Relaxed structures from a DFT study of interstitial N at the 1/2⟨111⟩ edge dislocation in Mo (Im-3m)

They can include metastable forms and reference structures, such as a clean host or a free molecule. Learned potentials proposed many of the starting structures, and made any amorphous part.

The defect in the dipole's cell (Mo609N), relaxed in PBEsol with the first 424 atoms held:
610
Lattice="39.4671 0 0 0.48 30.9928 -2.5555 0 0 7.6665" pbc="T T T"
Mo 0.737 15.525 -1.279
Mo 19.166 15.548 -1.276
Mo 3.352 15.666 -1.283
Mo 16.553 15.688 -1.271
Mo 5.978 15.79 -1.285
Mo 13.926 15.808 -1.269
Mo 8.623 15.868 -1.281
Mo 11.278 15.875 -1.274
Mo 0.596 20.058 -1.292
Mo 19.305 20.083 -1.265
Mo 3.249 20.169 -1.292
Mo 16.651 20.191 -1.264
Mo 5.921 20.255 -1.288
Mo 8.605 20.305 -1.281
Mo 11.294 20.31 -1.274
Mo 13.979 20.27 -1.267
Mo 3.116 24.606 -1.279
Mo 16.776 24.633 -1.279
Mo 5.853 24.684 -1.278
Mo 8.585 24.732 -1.278
Mo 11.314 24.739 -1.277
Mo 14.043 24.704 -1.277
Mo 19.711 28.874 -1.284
Mo 2.982 28.958 -1.275
Mo 16.897 29.002 -1.282
Mo 5.782 29.067 -1.276
Mo 8.563 29.141 -1.276
Mo 14.105 29.103 -1.283
Mo 11.332 29.156 -1.281
Mo 7.921 9.15 -0.061
Mo 0.536 0.027 -0.001
Mo 17.433 0.123 -0.001
Mo 3.369 0.162 -0.002
Mo 6.193 0.287 -0.003
Mo 14.602 0.259 -0.001
Mo 8.998 0.365 -0.001
Mo 11.792 0.355 -0.001
Mo 26 4.092 0.002
Mo 34.255 4.121 -0.004
Mo 23.237 4.174 0.003
Mo 37.024 4.211 -0.005
Mo 0.342 4.321 -0.009
Mo 20.457 4.281 0.006
Mo 3.151 4.448 -0.015
Mo 17.654 4.41 0.012
Mo 6.005 4.602 -0.018
Mo 14.806 4.567 0.015
Mo 11.882 4.737 0
Mo 8.942 4.756 -0.001
Mo 26.061 8.509 -0.007
Mo 28.769 8.474 -0.003
Mo 31.477 8.481 0.001
Mo 34.185 8.527 0.005
Mo 23.36 8.578 -0.009
Mo 36.887 8.604 0.007
Mo 20.668 8.673 -0.008
Mo 39.581 8.703 0.005
Mo 2.783 8.817 0
Mo 17.996 8.785 -0.003
Mo 15.368 8.926 0.015
Mo 5.402 8.957 -0.021
Mo 10.372 9.237 0.008
Mo 28.786 12.909 -0.006
Mo 31.459 12.915 0.003
Mo 26.12 12.958 -0.013
Mo 34.122 12.977 0.009
Mo 23.472 13.054 -0.015
Mo 36.768 13.08 0.011
Mo 20.845 13.179 -0.012
Mo 39.395 13.207 0.009
Mo 2.541 13.349 0.006
Mo 18.233 13.32 -0.008
Mo 5.145 13.5 0.004
Mo 15.631 13.474 -0.004
Mo 7.76 13.626 0.002
Mo 13.021 13.609 -0.001
Mo 10.391 13.67 0
Mo 20.969 17.727 0.007
Mo 39.271 17.75 -0.011
Mo 2.426 17.883 -0.013
Mo 18.353 17.864 0.012
Mo 5.066 17.995 -0.012
Mo 15.719 17.981 0.014
Mo 7.724 18.072 -0.007
Mo 10.396 18.096 0.002
Mo 13.065 18.064 0.01
Mo 2.286 22.367 -0.008
Mo 15.813 22.448 0.007
Mo 18.508 22.36 0.006
Mo 4.986 22.452 -0.007
Mo 7.693 22.509 -0.004
Mo 10.401 22.529 0.001
Mo 13.109 22.507 0.004
Mo 2.124 26.756 0.004
Mo 18.688 26.756 -0.007
Mo 4.898 26.854 0.002
Mo 7.657 26.924 0.001
Mo 10.407 26.95 0
Mo 13.156 26.926 -0.003
Mo 15.914 26.857 -0.004
Mo 12.836 9.119 0.058
Mo 4.847 6.682 1.25
Mo 7.726 6.818 1.226
Mo 22.242 2.038 1.281
Mo 38.969 2.127 1.272
Mo 19.421 2.17 1.283
Mo 2.33 2.26 1.269
Mo 16.58 2.319 1.285
Mo 5.179 2.408 1.269
Mo 8.033 2.543 1.271
Mo 13.721 2.477 1.281
Mo 10.875 2.571 1.279
Mo 25.12 6.316 1.276
Mo 27.85 6.268 1.276
Mo 30.578 6.262 1.276
Mo 33.309 6.298 1.277
Mo 22.385 6.396 1.278
Mo 36.044 6.367 1.277
Mo 19.643 6.496 1.283
Mo 38.785 6.46 1.275
Mo 2.066 6.567 1.267
Mo 16.886 6.612 1.296
Mo 14.068 6.742 1.31
Mo 11.056 6.852 1.3
Mo 27.882 10.699 1.27
Mo 30.571 10.69 1.277
Mo 33.258 10.725 1.284
Mo 22.534 10.842 1.262
Mo 25.2 10.752 1.264
Mo 35.934 10.801 1.29
Mo 38.594 10.906 1.29
Mo 1.764 11.03 1.288
Mo 19.887 10.957 1.265
Mo 17.268 11.093 1.27
Mo 4.369 11.178 1.281
Mo 14.681 11.264 1.281
Mo 6.945 11.353 1.271
Mo 12.107 11.42 1.286
Mo 9.524 11.462 1.274
Mo 25.268 15.227 1.267
Mo 35.846 15.293 1.283
Mo 22.646 15.356 1.27
Mo 38.463 15.43 1.279
Mo 20.036 15.499 1.276
Mo 1.608 15.573 1.275
Mo 17.425 15.642 1.284
Mo 4.225 15.71 1.271
Mo 6.857 15.822 1.271
Mo 14.804 15.772 1.287
Mo 9.509 15.879 1.276
Mo 12.163 15.86 1.284
Mo 20.184 20.042 1.288
Mo 1.477 20.097 1.264
Mo 4.138 20.201 1.263
Mo 14.872 20.248 1.29
Mo 17.538 20.157 1.291
Mo 6.814 20.276 1.27
Mo 9.502 20.311 1.276
Mo 12.19 20.302 1.284
Mo 4.029 24.635 1.277
Mo 17.689 24.604 1.276
Mo 6.765 24.704 1.276
Mo 9.495 24.739 1.278
Mo 12.223 24.732 1.278
Mo 14.953 24.684 1.278
Mo 1.106 28.876 1.282
Mo 3.917 28.997 1.28
Mo 17.833 28.961 1.272
Mo 6.712 29.097 1.28
Mo 12.255 29.145 1.275
Mo 15.033 29.074 1.272
Mo 9.486 29.154 1.278
Mo 37.95 4.246 2.55
Mo 1.275 4.361 2.545
Mo 4.096 4.495 2.539
Mo 6.971 4.659 2.537
Mo 26.964 8.493 2.55
Mo 21.564 8.639 2.547
Mo 24.26 8.552 2.547
Mo 6.254 9.014 2.521
Mo 8.748 9.203 2.507
Mo 27.007 12.936 2.544
Mo 24.353 13.019 2.54
Mo 21.718 13.135 2.542
Mo 19.102 13.271 2.546
Mo 0.676 17.796 2.544
Mo 3.303 17.923 2.542
Mo 5.95 18.025 2.544
Mo 3.185 22.398 2.547
Mo 5.887 22.475 2.549
Mo 19.617 26.718 2.547
Mo 1.48 0.072 2.554
Mo 18.378 0.075 2.554
Mo 4.312 0.206 2.554
Mo 15.544 0.216 2.554
Mo 7.13 0.321 2.553
Mo 12.727 0.331 2.556
Mo 9.93 0.373 2.554
Mo 24.16 4.143 2.558
Mo 35.176 4.148 2.552
Mo 21.386 4.243 2.561
Mo 18.592 4.365 2.566
Mo 15.761 4.51 2.57
Mo 12.871 4.684 2.567
Mo 9.923 4.78 2.555
Mo 29.671 8.472 2.554
Mo 32.38 8.492 2.558
Mo 35.087 8.55 2.561
Mo 37.787 8.635 2.562
Mo 1.008 8.739 2.56
Mo 18.882 8.746 2.551
Mo 3.665 8.86 2.552
Mo 16.235 8.876 2.562
Mo 13.665 9.045 2.599
Mo 11.18 9.222 2.593
Mo 29.677 12.905 2.552
Mo 32.348 12.93 2.561
Mo 35.006 13.008 2.566
Mo 37.646 13.12 2.566
Mo 0.801 13.253 2.564
Mo 3.409 13.399 2.561
Mo 16.498 13.422 2.551
Mo 6.015 13.547 2.559
Mo 13.892 13.569 2.553
Mo 8.635 13.652 2.557
Mo 11.269 13.661 2.556
Mo 21.838 17.679 2.562
Mo 19.227 17.82 2.566
Mo 16.6 17.945 2.569
Mo 13.952 18.041 2.567
Mo 8.614 18.086 2.55
Mo 11.287 18.092 2.56
Mo 19.405 22.326 2.561
Mo 16.712 22.421 2.562
Mo 8.596 22.52 2.553
Mo 11.304 22.526 2.557
Mo 14.012 22.491 2.56
Mo 3.05 26.791 2.558
Mo 16.837 26.826 2.55
Mo 5.819 26.882 2.557
Mo 8.574 26.938 2.556
Mo 11.323 26.948 2.554
Mo 14.074 26.907 2.552
Mo 39.539 30.976 2.555
Mo 37.092 2.045 3.829
Mo 20.364 2.124 3.837
Mo 0.443 2.17 3.827
Mo 3.277 2.308 3.824
Mo 17.53 2.267 3.84
Mo 14.674 2.425 3.839
Mo 6.132 2.458 3.825
Mo 8.98 2.568 3.826
Mo 11.822 2.555 3.837
Mo 26.031 6.296 3.831
Mo 28.759 6.262 3.831
Mo 31.488 6.269 3.831
Mo 34.22 6.318 3.832
Mo 23.297 6.366 3.832
Mo 36.957 6.397 3.832
Mo 0.233 6.494 3.828
Mo 20.558 6.461 3.835
Mo 2.987 6.605 3.816
Mo 17.809 6.572 3.845
Mo 5.788 6.724 3.801
Mo 8.73 6.847 3.791
Mo 26.093 10.73 3.821
Mo 28.778 10.691 3.827
Mo 31.467 10.697 3.834
Mo 34.152 10.747 3.842
Mo 23.421 10.809 3.817
Mo 36.823 10.834 3.845
Mo 20.767 10.916 3.819
Mo 39.476 10.945 3.845
Mo 18.138 11.045 3.824
Mo 2.636 11.076 3.842
Mo 5.231 11.236 3.833
Mo 15.54 11.203 3.832
Mo 7.805 11.399 3.826
Mo 12.967 11.376 3.841
Mo 10.387 11.468 3.835
Mo 23.518 15.311 3.824
Mo 36.719 15.337 3.837
Mo 20.905 15.451 3.829
Mo 39.334 15.478 3.833
Mo 2.48 15.62 3.828
Mo 18.296 15.595 3.837
Mo 15.679 15.732 3.841
Mo 5.101 15.752 3.825
Mo 7.739 15.848 3.828
Mo 13.045 15.837 3.841
Mo 10.394 15.881 3.835
Mo 2.362 20.134 3.819
Mo 18.423 20.121 3.846
Mo 5.028 20.23 3.821
Mo 15.762 20.221 3.846
Mo 7.709 20.293 3.827
Mo 10.398 20.313 3.834
Mo 13.085 20.288 3.841
Mo 2.202 24.575 3.833
Mo 18.602 24.572 3.83
Mo 4.942 24.661 3.832
Mo 7.675 24.72 3.832
Mo 10.405 24.741 3.833
Mo 13.133 24.72 3.833
Mo 15.864 24.66 3.832
Mo 2.045 28.918 3.836
Mo 18.771 28.919 3.827
Mo 4.851 29.034 3.835
Mo 15.964 29.04 3.828
Mo 7.638 29.122 3.835
Mo 13.179 29.128 3.829
Mo 10.409 29.159 3.832
Mo 15.018 6.695 3.86
Mo 12.106 6.833 3.881
Mo 19.324 0.027 5.11
Mo 2.425 0.117 5.11
Mo 5.254 0.248 5.109
Mo 16.488 0.17 5.109
Mo 8.065 0.348 5.109
Mo 13.663 0.298 5.111
Mo 10.86 0.369 5.109
Mo 25.081 4.116 5.113
Mo 22.313 4.207 5.115
Mo 36.099 4.179 5.106
Mo 19.526 4.322 5.119
Mo 38.878 4.283 5.103
Mo 2.211 4.403 5.099
Mo 5.047 4.546 5.093
Mo 16.71 4.458 5.126
Mo 13.843 4.626 5.127
Mo 7.948 4.712 5.099
Mo 10.895 4.772 5.108
Mo 25.16 8.528 5.103
Mo 27.866 8.482 5.106
Mo 30.574 8.474 5.11
Mo 33.283 8.508 5.114
Mo 22.462 8.607 5.102
Mo 35.988 8.576 5.117
Mo 19.774 8.708 5.104
Mo 38.685 8.668 5.117
Mo 1.898 8.776 5.114
Mo 17.114 8.829 5.112
Mo 4.54 8.907 5.101
Mo 14.512 8.981 5.139
Mo 7.095 9.082 5.061
Mo 9.574 9.234 5.087
Mo 27.895 12.919 5.101
Mo 30.568 12.907 5.111
Mo 25.235 12.986 5.096
Mo 33.236 12.951 5.118
Mo 35.888 13.042 5.121
Mo 22.594 13.093 5.096
Mo 19.972 13.224 5.099
Mo 38.521 13.163 5.121
Mo 1.672 13.3 5.119
Mo 4.277 13.45 5.115
Mo 17.365 13.37 5.104
Mo 14.762 13.523 5.107
Mo 6.886 13.59 5.114
Mo 12.146 13.64 5.111
Mo 9.513 13.667 5.112
Mo 1.55 17.84 5.099
Mo 20.099 17.774 5.12
Mo 17.478 17.906 5.124
Mo 4.184 17.96 5.098
Mo 14.837 18.013 5.123
Mo 6.836 18.051 5.101
Mo 9.504 18.094 5.109
Mo 12.177 18.081 5.118
Mo 4.085 22.426 5.103
Mo 17.611 22.392 5.118
Mo 6.79 22.494 5.105
Mo 9.499 22.527 5.11
Mo 12.207 22.519 5.113
Mo 14.913 22.471 5.117
Mo 3.974 26.824 5.113
Mo 17.761 26.792 5.105
Mo 6.739 26.905 5.112
Mo 9.491 26.947 5.111
Mo 12.239 26.94 5.108
Mo 14.993 26.884 5.107
Mo 20.75 30.972 5.11
Mo 12.011 9.179 5.168
Mo 6.746 6.771 6.35
Mo 21.304 2.08 6.392
Mo 38.03 2.085 6.383
Mo 1.385 2.214 6.382
Mo 18.477 2.218 6.394
Mo 4.227 2.357 6.38
Mo 15.628 2.372 6.396
Mo 7.084 2.505 6.384
Mo 12.77 2.521 6.391
Mo 9.927 2.575 6.386
Mo 24.209 6.34 6.387
Mo 26.94 6.28 6.386
Mo 29.668 6.26 6.387
Mo 32.398 6.281 6.387
Mo 35.132 6.341 6.387
Mo 21.472 6.427 6.389
Mo 37.871 6.428 6.387
Mo 1.149 6.53 6.381
Mo 18.727 6.533 6.397
Mo 3.913 6.644 6.367
Mo 15.956 6.653 6.412
Mo 13.098 6.794 6.433
Mo 9.837 6.851 6.375
Mo 26.987 10.712 6.378
Mo 29.674 10.688 6.385
Mo 32.363 10.709 6.392
Mo 24.31 10.779 6.374
Mo 35.044 10.772 6.399
Mo 21.649 10.878 6.373
Mo 37.71 10.868 6.401
Mo 0.888 10.987 6.401
Mo 19.011 11 6.377
Mo 3.505 11.125 6.396
Mo 16.403 11.146 6.383
Mo 6.089 11.297 6.385
Mo 13.826 11.325 6.396
Mo 8.665 11.438 6.381
Mo 11.248 11.452 6.396
Mo 24.392 15.267 6.378
Mo 21.775 15.403 6.383
Mo 37.592 15.383 6.391
Mo 31.395 24.122 -1.362
Mo 27.921 24.153 -1.392
Mo 29.69 19.52 -1.298
Mo 27.102 19.614 -1.297
Mo 32.269 19.602 -1.279
Mo 24.527 19.795 -1.281
Mo 34.848 19.759 -1.283
Mo 37.441 19.924 -1.291
Mo 21.931 19.95 -1.271
Mo 25.029 24.306 -1.315
Mo 22.253 24.427 -1.291
Mo 37.092 24.396 -1.265
Mo 19.512 24.538 -1.282
Mo 39.842 24.508 -1.274
Mo 28.261 28.426 -1.268
Mo 31.098 28.439 -1.263
Mo 25.394 28.582 -1.286
Mo 33.958 28.552 -1.267
Mo 22.538 28.739 -1.288
Mo 36.803 28.698 -1.267
Mo 39.634 28.833 -1.272
Mo 34.3 24.272 -1.236
Mo 28.891 21.734 -0.058
Mo 28.75 4.053 0.001
Mo 31.499 4.065 -0.001
Mo 28.803 17.332 -0.007
Mo 31.44 17.344 -0.006
Mo 26.178 17.427 -0.003
Mo 34.06 17.452 -0.008
Mo 23.573 17.575 0
Mo 36.666 17.601 -0.008
Mo 31.337 21.788 0.023
Mo 26.401 21.955 -0.046
Mo 33.829 21.984 0.025
Mo 23.826 22.121 -0.01
Mo 36.415 22.139 -0.001
Mo 21.184 22.25 0.001
Mo 39.068 22.264 -0.006
Mo 27.169 26.319 -0.028
Mo 33.125 26.349 0.012
Mo 24.29 26.504 -0.022
Mo 35.989 26.51 0.019
Mo 21.475 26.64 -0.014
Mo 38.802 26.641 0.009
Mo 30.143 30.626 0.007
Mo 27.351 30.662 0.002
Mo 32.95 30.69 0.003
Mo 24.529 30.787 -0.001
Mo 35.769 30.801 0.004
Mo 21.694 30.927 -0.001
Mo 38.598 30.932 0.001
Mo 30.167 26.12 0.051
Mo 28.641 23.972 1.186
Mo 25.923 24.252 1.235
Mo 30.586 1.85 1.281
Mo 25.044 1.925 1.281
Mo 27.82 1.855 1.282
Mo 33.364 1.909 1.279
Mo 36.161 2.01 1.276
Mo 27.909 15.138 1.268
Mo 30.565 15.12 1.275
Mo 33.217 15.178 1.281
Mo 30.555 19.522 1.269
Mo 27.962 19.566 1.257
Mo 33.134 19.648 1.277
Mo 25.388 19.735 1.268
Mo 35.709 19.821 1.267
Mo 22.801 19.903 1.282
Mo 38.312 19.972 1.264
Mo 32.309 24.18 1.325
Mo 35.245 24.314 1.299
Mo 23.165 24.39 1.258
Mo 38.008 24.436 1.289
Mo 1.292 24.542 1.278
Mo 20.427 24.503 1.27
Mo 29.208 28.409 1.286
Mo 26.345 28.531 1.267
Mo 32.057 28.488 1.277
Mo 34.907 28.602 1.291
Mo 23.487 28.688 1.269
Mo 37.748 28.745 1.286
Mo 20.649 28.832 1.269
N 30.398 24.823 1.73
Mo 29.683 17.326 2.548
Mo 32.316 17.369 2.549
Mo 34.929 17.501 2.547
Mo 37.534 17.651 2.547
Mo 29.715 21.712 2.543
Mo 27.227 21.858 2.502
Mo 24.694 22.069 2.538
Mo 0.494 22.3 2.547
Mo 25.248 26.449 2.538
Mo 22.407 26.596 2.54
Mo 26.918 4.074 2.558
Mo 29.666 4.051 2.555
Mo 32.417 4.08 2.554
Mo 27.051 17.387 2.552
Mo 24.438 17.522 2.553
Mo 32.163 21.834 2.599
Mo 34.679 22.047 2.569
Mo 22.071 22.212 2.557
Mo 37.295 22.182 2.552
Mo 28.107 26.287 2.554
Mo 31.279 26.413 2.645
Mo 34.079 26.396 2.574
Mo 36.932 26.557 2.573
Mo 39.732 26.682 2.562
Mo 28.279 30.647 2.555
Mo 31.081 30.643 2.564
Mo 25.473 30.743 2.555
Mo 33.888 30.724 2.561
Mo 36.712 30.845 2.558
Mo 22.64 30.88 2.554
Mo 30.04 24.17 3.7
Mo 28.743 1.843 3.838
Mo 25.97 1.897 3.836
Mo 31.511 1.866 3.833
Mo 34.295 1.94 3.832
Mo 23.177 2 3.836
Mo 28.795 15.123 3.827
Mo 31.45 15.131 3.833
Mo 26.145 15.19 3.821
Mo 34.095 15.211 3.839
Mo 28.83 19.544 3.817
Mo 31.419 19.552 3.833
Mo 26.244 19.667 3.822
Mo 33.994 19.695 3.83
Mo 23.667 19.851 3.834
Mo 36.574 19.875 3.822
Mo 21.058 19.996 3.842
Mo 39.188 20.014 3.819
Mo 26.917 24.202 3.782
Mo 24.091 24.348 3.808
Mo 21.338 24.466 3.826
Mo 38.929 24.471 3.837
Mo 27.305 28.48 3.832
Mo 24.439 28.637 3.825
Mo 35.856 28.648 3.842
Mo 21.592 28.786 3.824
Mo 38.695 28.79 3.841
Mo 33.344 24.218 3.888
Mo 36.164 24.359 3.854
Mo 30.148 28.451 3.858
Mo 33.031 28.537 3.868
Mo 28.07 21.818 5.037
Mo 27.834 4.061 5.112
Mo 30.582 4.056 5.11
Mo 33.335 4.099 5.109
Mo 30.56 17.331 5.106
Mo 27.925 17.353 5.105
Mo 33.19 17.407 5.105
Mo 25.308 17.474 5.109
Mo 35.799 17.549 5.104
Mo 22.706 17.627 5.114
Mo 38.402 17.701 5.101
Mo 30.52 21.796 5.107
Mo 32.999 21.904 5.148
Mo 25.56 22.018 5.085
Mo 35.546 22.087 5.116
Mo 22.953 22.168 5.107
Mo 38.181 22.227 5.105
Mo 1.39 22.334 5.103
Mo 20.296 22.288 5.116
Mo 29.18 26.227 5.108
Mo 32.128 26.298 5.148
Mo 26.209 26.384 5.093
Mo 23.35 26.549 5.092
Mo 35.036 26.458 5.132
Mo 37.866 26.599 5.122
Mo 1.197 26.719 5.116
Mo 20.543 26.679 5.101
Mo 29.212 30.633 5.119
Mo 26.414 30.701 5.113
Mo 32.015 30.664 5.121
Mo 23.585 30.834 5.11
Mo 34.834 30.768 5.119
Mo 37.653 30.887 5.112
Mo 29.663 1.845 6.392
Mo 26.896 1.873 6.393
Mo 32.437 1.884 6.39
Mo 24.111 1.961 6.391
Mo 35.226 1.973 6.387
Mo 29.679 15.116 6.384
Mo 27.026 15.16 6.377
Mo 32.333 15.152 6.39
Mo 34.972 15.249 6.394
